Relaxed structures from a DFT study of the bcc Mo(110) / 44.5 O atoms per nm² / bcc Mo(110) junction

They can include metastable forms and reference structures, such as a clean host or a free molecule. Learned potentials proposed many of the starting structures, and made any amorphous part.

The stack (Mo85O25), relaxed in r2SCAN under constraints:
110
Lattice="7.7178 0 0 2.5726 7.2764 0 0 0 41" pbc="T T F"
Mo 3.859 0 6.5
Mo 1.286 0.91 6.5
Mo 6.432 1.819 6.5
Mo 3.859 2.729 6.5
Mo 1.286 3.638 6.5
Mo 6.432 4.548 6.5
Mo 3.859 5.457 6.5
Mo 9.004 6.367 6.5
Mo 0 0 8.728
Mo 5.145 0.91 8.728
Mo 2.573 1.819 8.728
Mo 7.718 2.729 8.728
Mo 5.145 3.638 8.728
Mo 2.573 4.548 8.728
Mo 7.718 5.457 8.728
Mo 5.145 6.367 8.728
Mo 6.43 1.81 10.938
Mo 1.303 3.628 10.944
Mo 6.406 4.565 10.93
Mo 1.287 0.909 10.965
Mo 3.85 2.718 10.97
Mo 3.863 5.451 10.953
Mo 9.016 6.361 10.965
Mo 6.432 7.274 10.951
Mo 7.67 2.806 13.108
Mo 5.124 0.882 13.163
Mo 5.167 3.588 13.206
Mo 2.618 4.495 13.205
Mo 7.74 5.41 13.155
Mo 5.189 6.307 13.216
Mo 2.659 7.218 13.225
Mo 2.604 1.762 13.294
O 0.789 1.616 14.544
Mo 6.519 1.572 15.263
Mo 8.995 6.112 15.29
Mo 3.977 5.294 15.426
Mo 6.592 7.181 15.423
Mo 1.492 3.395 15.472
Mo 6.509 4.423 15.533
Mo 4.01 2.647 15.58
O 4.853 6.862 16.517
O 7.487 0.301 16.591
O 7.397 2.942 16.649
O 5.1 1.382 16.749
O 2.229 4.949 16.668
O 7.515 5.889 16.74
O 2.353 2.18 16.786
O 4.874 4.189 16.975
Mo 1.411 0.605 17.872
Mo 6.721 1.555 18.102
Mo 9.444 6.295 18.12
O 3.525 6.118 18.869
O 2.95 0.839 19.076
O 8.394 2.067 19.134
Mo 4.772 4.36 19.108
O 5.703 0.177 19.234
O 5.812 2.908 19.155
O 8.634 4.904 19.233
O 3.106 3.518 19.335
O 6.088 5.643 19.361
Mo 1.452 3.478 20.139
Mo 6.612 7.232 20.156
O 4.878 4.182 21.452
O 4.825 1.344 21.573
O 7.579 3.268 21.565
O 2.25 4.958 21.609
O 5.012 6.927 21.596
O 7.464 0.513 21.678
O 2.271 2.353 21.66
O 7.461 6.037 21.667
Mo 5.795 2.886 22.76
Mo 3.239 6.492 22.849
Mo 5.845 0.167 22.908
Mo 3.215 1.081 22.942
Mo 8.331 1.922 22.913
Mo 3.304 3.803 22.879
Mo 8.352 4.713 22.932
Mo 5.761 5.541 22.869
Mo 2.013 0.037 25.12
Mo 7.152 0.956 25.127
Mo 4.589 1.868 25.112
Mo 2 2.785 25.132
Mo 7.148 3.68 25.109
Mo 4.588 4.584 25.119
Mo 2.013 5.496 25.116
Mo 7.146 6.423 25.132
Mo 5.888 0.014 27.361
Mo 3.313 0.924 27.369
Mo 0.744 1.836 27.361
Mo 5.887 2.746 27.364
Mo 3.32 3.653 27.359
Mo 8.46 4.564 27.368
Mo 5.889 5.469 27.36
Mo 3.314 6.384 27.369
Mo 2.03 0.015 29.585
Mo 7.175 0.924 29.585
Mo 4.603 1.834 29.585
Mo 2.03 2.744 29.585
Mo 7.175 3.653 29.585
Mo 4.603 4.563 29.585
Mo 2.03 5.472 29.585
Mo 7.175 6.382 29.585
Mo 5.889 0.015 31.813
Mo 3.316 0.924 31.813
Mo 0.744 1.834 31.813
Mo 5.889 2.744 31.813
Mo 3.316 3.653 31.813
Mo 8.462 4.563 31.813
Mo 5.889 5.472 31.813
Mo 3.316 6.382 31.813

The stack (Mo85O25), relaxed in r2SCAN under constraints:
110
Lattice="7.7178 0 0 2.5726 7.2764 0 0 0 41" pbc="T T F"
Mo 3.859 0 6.5
Mo 1.286 0.91 6.5
Mo 6.432 1.819 6.5
Mo 3.859 2.729 6.5
Mo 1.286 3.638 6.5
Mo 6.432 4.548 6.5
Mo 3.859 5.457 6.5
Mo 9.004 6.367 6.5
Mo 0 0 8.728
Mo 5.145 0.91 8.728
Mo 2.573 1.819 8.728
Mo 7.718 2.729 8.728
Mo 5.145 3.638 8.728
Mo 2.573 4.548 8.728
Mo 7.718 5.457 8.728
Mo 5.145 6.367 8.728
Mo 1.3 0.902 10.944
Mo 6.42 1.839 10.924
Mo 9.011 6.348 10.946
Mo 3.858 2.728 10.955
Mo 1.296 3.633 10.968
Mo 6.434 4.544 10.952
Mo 3.856 5.457 10.96
Mo 6.427 7.267 10.963
Mo 7.68 0.067 13.12
Mo 5.185 0.871 13.152
Mo 2.605 1.802 13.198
Mo 7.765 2.688 13.191
Mo 5.185 3.586 13.19
Mo 7.735 5.404 13.186
Mo 5.155 6.272 13.246
Mo 2.621 4.513 13.294
O 3.358 6.157 14.559
Mo 6.616 7.155 15.304
Mo 1.49 0.774 15.431
Mo 6.534 1.647 15.448
Mo 3.95 2.593 15.417
Mo 6.515 4.397 15.429
Mo 9.116 6.11 15.44
Mo 1.333 3.45 15.486
O 7.531 0.298 16.541
O 4.77 4.156 16.499
O 2.275 2.16 16.64
O 4.835 1.267 16.749
O 2.246 4.861 16.747
O 7.457 5.9 16.654
O 5.027 6.808 16.711
O 7.346 3.089 16.975
Mo 3.894 5.22 17.878
Mo 6.565 7.162 18.106
Mo 7.506 2.958 18.893
O 5.652 5.563 18.878
O 3.619 3.881 19.08
O 0.766 1.504 19.29
O 2.806 6.208 19.272
O 7.961 6.977 19.266
O 3.365 1.254 19.354
O 5.846 2.645 19.495
O 8.39 4.408 19.475
Mo 4.481 7.197 19.543
Mo 4.125 2.653 20.366
Mo 9.02 6.009 20.393
O 4.834 6.747 21.476
O 7.336 0.247 21.71
O 2.424 2.261 21.715
O 4.872 1.299 21.81
O 7.456 3.054 21.809
O 4.866 3.968 21.782
O 2.29 4.883 21.835
O 7.477 5.788 21.79
Mo 1.402 0.71 22.906
Mo 6.576 1.634 23.026
Mo 1.366 3.402 23.041
Mo 6.532 4.371 23.022
Mo 4.02 5.322 23.03
Mo 6.481 7.067 23.013
Mo 3.965 2.528 23.158
Mo 9.124 6.174 23.153
Mo 5.191 0.802 25.287
Mo 2.607 1.713 25.278
Mo 7.767 2.625 25.271
Mo 5.197 3.542 25.308
Mo 2.629 4.451 25.286
Mo 7.757 5.353 25.308
Mo 5.188 6.277 25.274
Mo 2.631 7.188 25.279
Mo 1.315 0.836 27.527
Mo 6.462 1.742 27.528
Mo 3.889 2.66 27.527
Mo 1.317 3.562 27.528
Mo 6.463 4.473 27.529
Mo 3.886 5.39 27.524
Mo 9.03 6.293 27.529
Mo 6.456 7.207 27.523
Mo 5.173 0.837 29.748
Mo 2.6 1.747 29.748
Mo 7.746 2.656 29.748
Mo 5.173 3.566 29.748
Mo 2.6 4.476 29.748
Mo 7.746 5.385 29.748
Mo 5.173 6.295 29.748
Mo 2.6 7.204 29.748
Mo 1.314 0.837 31.976
Mo 6.459 1.747 31.976
Mo 3.887 2.656 31.976
Mo 1.314 3.566 31.976
Mo 6.459 4.476 31.976
Mo 3.887 5.385 31.976
Mo 9.032 6.295 31.976
Mo 6.459 7.204 31.976

The stack (Mo86O25), relaxed in r2SCAN under constraints:
111
Lattice="7.7178 0 0 2.5726 7.2764 0 0 0 41" pbc="T T F"
Mo 3.859 0 6.5
Mo 1.286 0.91 6.5
Mo 6.432 1.819 6.5
Mo 3.859 2.729 6.5
Mo 1.286 3.638 6.5
Mo 6.432 4.548 6.5
Mo 3.859 5.457 6.5
Mo 9.004 6.367 6.5
Mo 0 0 8.728
Mo 5.145 0.91 8.728
Mo 2.573 1.819 8.728
Mo 7.718 2.729 8.728
Mo 5.145 3.638 8.728
Mo 2.573 4.548 8.728
Mo 7.718 5.457 8.728
Mo 5.145 6.367 8.728
Mo 1.296 0.907 10.943
Mo 6.424 1.84 10.927
Mo 9.008 6.351 10.945
Mo 3.859 2.727 10.95
Mo 1.296 3.64 10.966
Mo 6.438 4.541 10.955
Mo 3.856 5.457 10.961
Mo 6.43 7.266 10.962
Mo 7.666 0.067 13.121
Mo 5.183 0.876 13.153
Mo 2.591 1.824 13.17
Mo 7.758 2.692 13.218
Mo 5.187 3.576 13.2
Mo 7.752 5.398 13.196
Mo 5.169 6.268 13.228
Mo 2.619 4.504 13.28
O 3.377 6.15 14.548
Mo 1.49 0.726 15.316
Mo 6.652 7.205 15.273
Mo 3.879 2.567 15.398
Mo 6.52 4.391 15.44
Mo 9.159 6.104 15.437
Mo 6.556 1.711 15.535
Mo 1.284 3.445 15.575
O 4.729 4.072 16.44
O 7.502 5.95 16.606
O 7.62 0.358 16.677
O 4.813 1.296 16.732
O 4.955 6.68 16.696
O 2.16 2.036 16.763
O 2.229 4.889 16.785
O 7.285 3.189 16.988
Mo 3.944 5.162 17.862
Mo 6.56 7.068 18.05
Mo 1.46 0.581 18.182
O 5.961 5.141 18.611
O 3.36 3.845 19.015
O 8.195 1.899 19.16
Mo 7.18 3.365 19.164
O 8.05 7.245 19.153
O 8.459 4.689 19.447
O 3.055 6.428 19.388
O 3.072 1.01 19.47
O 5.522 2.629 19.487
Mo 5.082 6.308 19.977
Mo 3.848 2.696 20.349
Mo 8.995 6.265 20.323
O 4.699 4.545 21.204
O 6.897 6.065 21.24
O 7.212 3.325 21.434
O 7.16 0.495 21.689
O 2.161 2.44 21.686
O 4.611 1.482 21.792
O 2.079 5.136 21.799
O 4.577 7.011 21.771
Mo 6.29 4.607 22.735
Mo 6.344 1.928 22.903
Mo 8.796 3.66 22.912
Mo 3.809 5.426 22.947
Mo 6.342 7.223 22.942
Mo 1.107 1.03 22.961
Mo 3.676 2.74 23.118
Mo 8.909 6.45 23.111
Mo 7.543 0.102 25.2
Mo 4.964 1.022 25.224
Mo 2.395 1.922 25.205
Mo 7.515 2.869 25.191
Mo 4.99 3.743 25.203
Mo 2.392 4.66 25.226
Mo 7.532 5.544 25.202
Mo 4.978 6.461 25.17
Mo 3.669 0.128 27.439
Mo 1.095 1.037 27.447
Mo 6.249 1.945 27.441
Mo 3.666 2.861 27.441
Mo 8.812 3.759 27.441
Mo 6.235 4.681 27.431
Mo 3.668 5.584 27.438
Mo 8.808 6.498 27.44
Mo 7.525 0.128 29.662
Mo 4.952 1.038 29.662
Mo 2.38 1.947 29.662
Mo 7.525 2.857 29.662
Mo 4.952 3.766 29.662
Mo 2.38 4.676 29.662
Mo 7.525 5.586 29.662
Mo 4.952 6.495 29.662
Mo 3.666 0.128 31.89
Mo 1.093 1.038 31.89
Mo 6.239 1.947 31.89
Mo 3.666 2.857 31.89
Mo 8.811 3.766 31.89
Mo 6.239 4.676 31.89
Mo 3.666 5.586 31.89
Mo 8.811 6.495 31.89

The stack (Mo84O25), relaxed in r2SCAN under constraints:
109
Lattice="7.7178 0 0 2.5726 7.2764 0 0 0 41" pbc="T T F"
Mo 3.859 0 6.5
Mo 1.286 0.91 6.5
Mo 6.432 1.819 6.5
Mo 3.859 2.729 6.5
Mo 1.286 3.638 6.5
Mo 6.432 4.548 6.5
Mo 3.859 5.457 6.5
Mo 9.004 6.367 6.5
Mo 0 0 8.728
Mo 5.145 0.91 8.728
Mo 2.573 1.819 8.728
Mo 7.718 2.729 8.728
Mo 5.145 3.638 8.728
Mo 2.573 4.548 8.728
Mo 7.718 5.457 8.728
Mo 5.145 6.367 8.728
Mo 1.3 0.906 10.943
Mo 6.424 1.835 10.931
Mo 9.008 6.349 10.945
Mo 3.86 2.727 10.952
Mo 1.295 3.638 10.968
Mo 6.438 4.541 10.952
Mo 3.86 5.46 10.962
Mo 6.436 7.263 10.963
Mo 7.669 0.053 13.112
Mo 5.178 0.863 13.182
Mo 2.6 1.806 13.168
Mo 7.763 2.685 13.208
Mo 5.19 3.575 13.177
Mo 7.75 5.405 13.215
Mo 2.617 4.508 13.28
Mo 5.177 6.261 13.253
O 3.398 6.137 14.526
Mo 1.5 0.708 15.295
Mo 3.877 2.595 15.372
Mo 6.52 4.438 15.415
Mo 6.644 7.199 15.407
Mo 6.536 1.692 15.464
Mo 1.326 3.457 15.547
Mo 9.118 6.083 15.467
O 4.712 4.167 16.366
O 7.591 0.346 16.603
O 4.907 1.387 16.596
O 7.5 5.89 16.595
O 2.097 2.021 16.743
O 4.973 6.744 16.714
O 2.251 4.84 16.751
O 7.214 3.167 16.91
Mo 4.096 5.24 17.88
Mo 1.366 0.502 18.133
O 5.639 4.863 18.739
O 7.969 1.795 19.027
Mo 7.003 3.306 18.985
O 3.207 3.765 18.959
O 2.896 6.368 19.086
O 7.914 7.228 19.098
O 2.847 0.992 19.176
O 5.355 2.401 19.234
O 8.332 4.58 19.202
Mo 8.883 6.189 19.948
Mo 3.7 2.399 19.968
O 7.12 3.139 21.296
O 7.096 0.28 21.455
O 4.553 1.291 21.548
O 2.118 2.236 21.452
O 4.486 3.904 21.491
O 7.273 5.871 21.481
O 4.602 6.701 21.546
O 2.009 4.937 21.563
Mo 6.251 4.375 22.645
Mo 1.091 0.752 22.697
Mo 6.298 1.689 22.694
Mo 8.771 3.44 22.7
Mo 3.701 5.299 22.749
Mo 6.225 7.079 22.75
Mo 3.675 2.545 22.887
Mo 8.83 6.194 22.876
Mo 4.906 0.829 25.007
Mo 2.313 1.743 25.008
Mo 7.464 2.661 24.968
Mo 4.912 3.569 24.994
Mo 2.326 4.465 25.009
Mo 7.461 5.372 24.992
Mo 4.897 6.294 24.982
Mo 10.047 7.212 25.005
Mo 1.017 0.864 27.239
Mo 6.162 1.778 27.235
Mo 3.587 2.683 27.244
Mo 8.73 3.595 27.236
Mo 6.164 4.502 27.233
Mo 3.591 5.411 27.24
Mo 8.736 6.326 27.244
Mo 6.164 7.231 27.238
Mo 4.875 0.866 29.46
Mo 2.303 1.775 29.46
Mo 7.448 2.685 29.46
Mo 4.875 3.595 29.46
Mo 2.303 4.504 29.46
Mo 7.448 5.414 29.46
Mo 4.875 6.323 29.46
Mo 10.02 7.233 29.46
Mo 1.016 0.866 31.688
Mo 6.161 1.775 31.688
Mo 3.589 2.685 31.688
Mo 8.734 3.595 31.688
Mo 6.161 4.504 31.688
Mo 3.589 5.414 31.688
Mo 8.734 6.323 31.688
Mo 6.161 7.233 31.688

The stack (Mo86O25), relaxed in r2SCAN under constraints:
111
Lattice="7.7178 0 0 2.5726 7.2764 0 0 0 41" pbc="T T F"
Mo 3.859 0 6.5
Mo 1.286 0.91 6.5
Mo 6.432 1.819 6.5
Mo 3.859 2.729 6.5
Mo 1.286 3.638 6.5
Mo 6.432 4.548 6.5
Mo 3.859 5.457 6.5
Mo 9.004 6.367 6.5
Mo 0 0 8.728
Mo 5.145 0.91 8.728
Mo 2.573 1.819 8.728
Mo 7.718 2.729 8.728
Mo 5.145 3.638 8.728
Mo 2.573 4.548 8.728
Mo 7.718 5.457 8.728
Mo 5.145 6.367 8.728
Mo 1.298 0.907 10.942
Mo 6.419 1.837 10.921
Mo 9.01 6.355 10.949
Mo 3.867 2.733 10.958
Mo 1.303 3.641 10.964
Mo 6.438 4.546 10.951
Mo 3.855 5.459 10.968
Mo 6.428 7.262 10.961
Mo 7.663 0.061 13.141
Mo 5.185 0.876 13.18
Mo 2.628 1.804 13.152
Mo 7.742 2.685 13.16
Mo 5.171 3.591 13.213
Mo 7.736 5.414 13.191
Mo 5.177 6.29 13.232
Mo 2.616 4.53 13.292
O 3.379 6.187 14.605
Mo 1.511 0.74 15.291
Mo 1.218 3.401 15.311
Mo 6.693 7.193 15.33
Mo 6.517 4.466 15.385
Mo 6.5 1.654 15.523
Mo 3.961 2.64 15.456
Mo 9.206 6.097 15.565
O 4.804 4.162 16.603
O 7.681 0.47 16.712
O 2.175 2.189 16.726
O 4.953 6.782 16.729
O 4.771 1.255 16.798
O 7.394 3.172 16.75
O 7.458 5.918 16.757
O 2.413 5.227 17.157
Mo 1.351 3.713 17.994
Mo 4.218 5.358 18.031
Mo 1.471 0.645 18.221
Mo 6.418 6.974 18.202
O 3.136 3.78 18.978
O 5.983 5.224 19.146
O 8.296 2.167 19.181
O 5.466 0.071 19.32
O 3.088 1.138 19.4
O 3.157 6.589 19.391
O 8.639 4.902 19.549
O 5.489 2.698 19.581
Mo 7.097 3.622 19.646
Mo 3.832 2.602 20.338
Mo 9.209 6.506 20.37
O 7.377 3.45 21.599
O 7.344 0.648 21.766
O 2.311 2.55 21.774
O 4.67 4.194 21.781
O 7.473 6.161 21.829
O 4.737 1.554 21.887
O 2.207 5.259 21.866
O 4.801 7.015 21.885
Mo 6.448 4.664 22.995
Mo 3.848 0.082 23.103
Mo 1.293 1.056 23.052
Mo 6.483 1.969 23.067
Mo 8.99 3.744 23.055
Mo 3.918 5.588 23.084
Mo 3.893 2.853 23.218
Mo 9.041 6.514 23.204
Mo 5.119 1.134 25.344
Mo 7.68 2.963 25.315
Mo 5.123 3.871 25.336
Mo 2.537 4.772 25.344
Mo 7.677 5.673 25.329
Mo 5.11 6.592 25.326
Mo 7.695 0.236 25.351
Mo 2.531 2.041 25.353
Mo 3.806 0.249 27.581
Mo 1.232 1.162 27.577
Mo 6.377 2.074 27.577
Mo 3.8 2.981 27.58
Mo 8.945 3.894 27.576
Mo 6.376 4.799 27.576
Mo 3.807 5.708 27.58
Mo 8.95 6.622 27.581
Mo 7.664 0.254 29.8
Mo 5.092 1.164 29.8
Mo 2.519 2.073 29.8
Mo 7.664 2.983 29.8
Mo 5.092 3.893 29.8
Mo 2.519 4.802 29.8
Mo 7.664 5.712 29.8
Mo 5.092 6.621 29.8
Mo 3.805 0.254 32.028
Mo 1.233 1.164 32.028
Mo 6.378 2.073 32.028
Mo 3.805 2.983 32.028
Mo 8.951 3.893 32.028
Mo 6.378 4.802 32.028
Mo 3.805 5.712 32.028
Mo 8.951 6.621 32.028

The stack (Mo84O25), relaxed in r2SCAN under constraints:
109
Lattice="7.7178 0 0 2.5726 7.2764 0 0 0 41" pbc="T T F"
Mo 3.859 0 6.5
Mo 1.286 0.91 6.5
Mo 6.432 1.819 6.5
Mo 3.859 2.729 6.5
Mo 1.286 3.638 6.5
Mo 6.432 4.548 6.5
Mo 3.859 5.457 6.5
Mo 9.004 6.367 6.5
Mo 0 0 8.728
Mo 5.145 0.91 8.728
Mo 2.573 1.819 8.728
Mo 7.718 2.729 8.728
Mo 5.145 3.638 8.728
Mo 2.573 4.548 8.728
Mo 7.718 5.457 8.728
Mo 5.145 6.367 8.728
Mo 1.301 0.901 10.944
Mo 6.419 1.838 10.927
Mo 9.013 6.348 10.946
Mo 3.859 2.728 10.953
Mo 1.296 3.632 10.968
Mo 6.435 4.545 10.951
Mo 3.857 5.457 10.961
Mo 6.427 7.266 10.962
Mo 7.68 0.065 13.122
Mo 5.183 0.865 13.153
Mo 2.604 1.798 13.198
Mo 7.764 2.686 13.19
Mo 5.188 3.586 13.189
Mo 7.738 5.403 13.186
Mo 2.624 4.513 13.29
Mo 5.152 6.27 13.252
O 3.37 6.153 14.557
Mo 6.606 7.148 15.313
Mo 1.495 0.784 15.448
Mo 6.528 1.643 15.438
Mo 3.952 2.58 15.406
Mo 6.518 4.406 15.417
Mo 9.132 6.112 15.441
Mo 1.338 3.463 15.478
O 7.522 0.308 16.531
O 4.762 4.122 16.49
O 2.28 2.184 16.628
O 4.815 1.247 16.741
O 2.262 4.866 16.734
O 7.485 5.919 16.658
O 5.026 6.858 16.749
O 7.339 3.117 16.962
Mo 3.952 5.174 17.899
Mo 6.594 7.109 18.16
O 5.597 5.669 18.771
Mo 7.52 3.013 18.88
O 3.624 3.799 19.065
O 0.736 1.653 19.172
O 2.887 6.146 19.155
O 8.1 6.982 19.209
O 3.512 1.176 19.296
O 5.872 2.665 19.5
O 8.433 4.452 19.471
Mo 4.079 2.559 20.334
Mo 9.238 6.084 20.3
O 7.372 0.214 21.688
O 2.506 2.256 21.727
O 4.926 1.291 21.805
O 7.537 3.044 21.796
O 4.894 3.936 21.782
O 2.357 4.904 21.808
O 7.615 5.83 21.797
O 4.963 6.699 21.829
Mo 1.47 0.721 23.003
Mo 6.641 1.626 23.006
Mo 1.443 3.417 23.028
Mo 6.622 4.346 23.009
Mo 4.071 5.296 23.048
Mo 6.588 7.067 23.04
Mo 4.06 2.532 23.171
Mo 9.198 6.159 23.172
Mo 5.274 0.802 25.308
Mo 2.681 1.712 25.297
Mo 7.835 2.632 25.281
Mo 5.279 3.542 25.307
Mo 2.7 4.44 25.313
Mo 7.832 5.348 25.308
Mo 5.265 6.272 25.287
Mo 2.702 7.185 25.302
Mo 1.387 0.839 27.541
Mo 6.533 1.747 27.542
Mo 3.961 2.659 27.549
Mo 1.388 3.566 27.541
Mo 6.534 4.478 27.543
Mo 3.96 5.386 27.543
Mo 9.105 6.298 27.549
Mo 6.532 7.207 27.542
Mo 5.246 0.839 29.765
Mo 2.673 1.749 29.765
Mo 7.818 2.658 29.765
Mo 5.246 3.568 29.765
Mo 2.673 4.478 29.765
Mo 7.818 5.387 29.765
Mo 5.246 6.297 29.765
Mo 2.673 7.206 29.765
Mo 1.387 0.839 31.993
Mo 6.532 1.749 31.993
Mo 3.959 2.658 31.993
Mo 1.387 3.568 31.993
Mo 6.532 4.478 31.993
Mo 3.959 5.387 31.993
Mo 9.105 6.297 31.993
Mo 6.532 7.206 31.993

The stack (Mo84O25), relaxed in r2SCAN under constraints:
109
Lattice="7.7178 0 0 2.5726 7.2764 0 0 0 41" pbc="T T F"
Mo 3.859 0 6.5
Mo 1.286 0.91 6.5
Mo 6.432 1.819 6.5
Mo 3.859 2.729 6.5
Mo 1.286 3.638 6.5
Mo 6.432 4.548 6.5
Mo 3.859 5.457 6.5
Mo 9.004 6.367 6.5
Mo 0 0 8.728
Mo 5.145 0.91 8.728
Mo 2.573 1.819 8.728
Mo 7.718 2.729 8.728
Mo 5.145 3.638 8.728
Mo 2.573 4.548 8.728
Mo 7.718 5.457 8.728
Mo 5.145 6.367 8.728
Mo 6.439 1.813 10.945
Mo 6.413 4.563 10.923
Mo 3.87 0.004 10.964
Mo 1.293 0.903 10.956
Mo 3.868 2.717 10.961
Mo 1.292 3.622 10.962
Mo 3.858 5.457 10.957
Mo 9.019 6.36 10.953
Mo 7.686 2.791 13.092
Mo 7.736 5.425 13.149
Mo 0.089 0.022 13.244
Mo 5.152 0.87 13.213
Mo 5.178 3.575 13.215
Mo 2.626 4.489 13.179
Mo 5.188 6.298 13.182
Mo 2.598 1.766 13.264
O 0.879 1.603 14.455
Mo 8.996 6.131 15.196
Mo 1.417 3.363 15.437
Mo 3.957 5.32 15.36
Mo 6.578 7.228 15.428
Mo 4.001 2.664 15.504
Mo 6.527 4.471 15.485
O 7.411 0.334 16.438
O 4.797 6.854 16.462
O 7.409 3.047 16.595
O 2.227 4.97 16.603
O 4.974 1.354 16.663
O 2.271 2.152 16.739
O 7.574 5.97 16.718
O 4.856 4.192 16.85
Mo 1.282 0.63 17.741
Mo 6.606 1.632 17.776
Mo 9.392 6.375 17.981
O 3.448 6.182 18.797
O 2.878 0.903 18.964
O 8.28 2.092 18.973
O 5.72 2.956 18.965
Mo 4.704 4.396 19.023
O 5.652 0.247 19.063
O 8.539 4.931 19.099
O 3.017 3.557 19.184
O 6.028 5.696 19.219
Mo 1.355 3.496 19.946
Mo 3.984 0.012 19.98
O 4.801 4.236 21.263
O 4.748 1.397 21.408
O 7.51 3.33 21.405
O 4.953 6.99 21.442
O 7.39 0.569 21.521
O 2.187 2.415 21.505
O 2.161 5.007 21.459
O 7.388 6.098 21.515
Mo 5.716 2.943 22.595
Mo 3.225 3.859 22.717
Mo 5.685 5.597 22.709
Mo 3.163 6.547 22.689
Mo 5.771 0.229 22.75
Mo 3.141 1.142 22.788
Mo 8.253 1.981 22.755
Mo 8.273 4.771 22.782
Mo 1.937 0.096 24.96
Mo 7.075 1.015 24.969
Mo 4.514 1.927 24.953
Mo 1.923 2.845 24.974
Mo 7.071 3.738 24.951
Mo 4.512 4.643 24.96
Mo 9.655 5.555 24.957
Mo 7.068 6.483 24.973
Mo 5.811 0.073 27.202
Mo 3.236 0.983 27.21
Mo 8.385 1.894 27.202
Mo 5.81 2.804 27.205
Mo 3.243 3.712 27.2
Mo 8.383 4.623 27.209
Mo 5.812 5.528 27.201
Mo 3.237 6.443 27.21
Mo 1.953 0.074 29.426
Mo 7.099 0.983 29.426
Mo 4.526 1.893 29.426
Mo 1.953 2.803 29.426
Mo 7.099 3.712 29.426
Mo 4.526 4.622 29.426
Mo 9.671 5.531 29.426
Mo 7.099 6.441 29.426
Mo 5.812 0.074 31.654
Mo 3.24 0.983 31.654
Mo 8.385 1.893 31.654
Mo 5.812 2.803 31.654
Mo 3.24 3.712 31.654
Mo 8.385 4.622 31.654
Mo 5.812 5.531 31.654
Mo 3.24 6.441 31.654

The stack (Mo86O25), relaxed in r2SCAN under constraints:
111
Lattice="7.7178 0 0 2.5726 7.2764 0 0 0 41" pbc="T T F"
Mo 3.859 0 6.5
Mo 1.286 0.91 6.5
Mo 6.432 1.819 6.5
Mo 3.859 2.729 6.5
Mo 1.286 3.638 6.5
Mo 6.432 4.548 6.5
Mo 3.859 5.457 6.5
Mo 9.004 6.367 6.5
Mo 0 0 8.728
Mo 5.145 0.91 8.728
Mo 2.573 1.819 8.728
Mo 7.718 2.729 8.728
Mo 5.145 3.638 8.728
Mo 2.573 4.548 8.728
Mo 7.718 5.457 8.728
Mo 5.145 6.367 8.728
Mo 6.431 1.808 10.944
Mo 1.301 3.629 10.948
Mo 6.411 4.562 10.927
Mo 3.86 -0.001 10.951
Mo 1.287 0.911 10.96
Mo 3.851 2.72 10.965
Mo 3.863 5.45 10.953
Mo 9.015 6.364 10.961
Mo 7.67 2.796 13.12
Mo 5.135 0.892 13.167
Mo 5.17 3.589 13.214
Mo 2.614 4.499 13.196
Mo 7.738 5.415 13.156
Mo 5.186 6.309 13.198
Mo 2.657 7.222 13.23
Mo 2.604 1.764 13.287
O 0.793 1.595 14.552
Mo 6.536 1.555 15.317
Mo 8.992 6.134 15.284
Mo 1.478 3.409 15.439
Mo 3.965 5.335 15.423
Mo 6.572 7.201 15.403
Mo 6.49 4.39 15.516
Mo 4.038 2.654 15.56
O 4.871 6.915 16.438
O 2.171 4.914 16.615
O 7.482 0.281 16.722
O 7.409 2.944 16.669
O 7.453 5.884 16.733
O 5.077 1.374 16.763
O 2.371 2.259 16.787
O 4.844 4.226 17.006
Mo 1.546 0.748 17.877
Mo 9.141 6.181 18.067
Mo 6.686 1.546 18.194
O 3.441 6.131 18.589
Mo 4.72 4.381 19
O 2.976 0.816 19.066
O 5.777 2.933 19.128
O 8.551 4.822 19.238
O 8.368 2.002 19.392
O 5.736 0.197 19.473
O 3.124 3.655 19.465
O 5.926 5.641 19.483
Mo 0.081 0.065 19.966
Mo 1.379 3.621 20.436
Mo 3.834 0.019 20.462
O 4.428 6.955 21.206
O 2.283 5.29 21.516
O 4.841 4.275 21.593
O 4.767 1.49 21.678
O 2.269 2.407 21.732
O 7.413 3.332 21.661
O 7.473 6.099 21.678
O 7.321 0.709 21.8
Mo 5.66 5.78 22.777
Mo 5.738 3.023 22.901
Mo 3.244 4.032 22.912
Mo 8.381 4.776 22.854
Mo 5.69 0.272 23.043
Mo 3.209 1.193 23
Mo 8.295 2.095 23.049
Mo 3.209 6.68 22.972
Mo 1.911 0.203 25.2
Mo 7.064 1.112 25.219
Mo 4.468 2.047 25.166
Mo 1.922 2.956 25.205
Mo 7.041 3.864 25.154
Mo 4.502 4.749 25.152
Mo 9.628 5.665 25.188
Mo 7.06 6.55 25.195
Mo 5.785 0.199 27.429
Mo 3.225 1.098 27.426
Mo 8.36 2.019 27.431
Mo 5.791 2.93 27.422
Mo 3.22 3.832 27.422
Mo 8.372 4.744 27.425
Mo 5.794 5.651 27.429
Mo 3.231 6.558 27.426
Mo 1.933 0.192 29.648
Mo 7.078 1.102 29.648
Mo 4.505 2.012 29.648
Mo 1.933 2.921 29.648
Mo 7.078 3.831 29.648
Mo 4.505 4.74 29.648
Mo 9.65 5.65 29.648
Mo 7.078 6.559 29.648
Mo 5.792 0.192 31.876
Mo 3.219 1.102 31.876
Mo 8.364 2.012 31.876
Mo 5.791 2.921 31.876
Mo 3.219 3.831 31.876
Mo 8.364 4.74 31.876
Mo 5.791 5.65 31.876
Mo 3.219 6.559 31.876
